Relaxed crystal structures

Na5BaHg2 (Immm), relaxed in r2SCAN:
{"group": "Immm", "cell": {"a": 4.856, "b": 9.725, "c": 11.464}, "sites": [["Na", "2a", 0, 0, 0], ["Na", "8l", 0, 0.3167, 0.3356], ["Ba", "2d", 0.5, 0, 0.5], ["Hg", "4i", 0, 0, 0.2756]]}

BaMg5Hg2 (Immm), relaxed in r2SCAN:
{"group": "Immm", "cell": {"a": 4.495, "b": 8.387, "c": 11.147}, "sites": [["Ba", "2a", 0, 0, 0], ["Mg", "2d", 0.5, 0, 0.5], ["Mg", "8l", 0, 0.1848, 0.3449], ["Hg", "4j", 0.5, 0, 0.2477]]}

SrMg5Hg2 (Immm), relaxed in r2SCAN:
{"group": "Immm", "cell": {"a": 4.262, "b": 8.524, "c": 11.011}, "sites": [["Sr", "2a", 0, 0, 0], ["Mg", "2d", 0.5, 0, 0.5], ["Mg", "8l", 0, 0.1873, 0.3479], ["Hg", "4j", 0.5, 0, 0.2393]]}

RbNa5Hg2 (Immm), relaxed in r2SCAN:
{"group": "Immm", "cell": {"a": 4.915, "b": 9.578, "c": 12.121}, "sites": [["Rb", "2a", 0, 0, 0], ["Na", "2d", 0.5, 0, 0.5], ["Na", "8l", 0, 0.1855, 0.3376], ["Hg", "4j", 0.5, 0, 0.2442]]}

LaMg5Hg2 (Immm), relaxed in r2SCAN:
{"group": "Immm", "cell": {"a": 4.182, "b": 8.485, "c": 10.913}, "sites": [["La", "2a", 0, 0, 0], ["Mg", "2d", 0.5, 0, 0.5], ["Mg", "8l", 0, 0.1898, 0.3513], ["Hg", "4j", 0.5, 0, 0.2366]]}

Mg3Hg (P63/mmc), relaxed in r2SCAN:
{"group": "P6_3/mmc", "cell": {"a": 4.809, "c": 8.577}, "sites": [["Hg", "2c", "1/3", "2/3", 0.25], ["Mg", "2b", 0, 0, 0.25], ["Mg", "4f", "1/3", "2/3", 0.578]]}
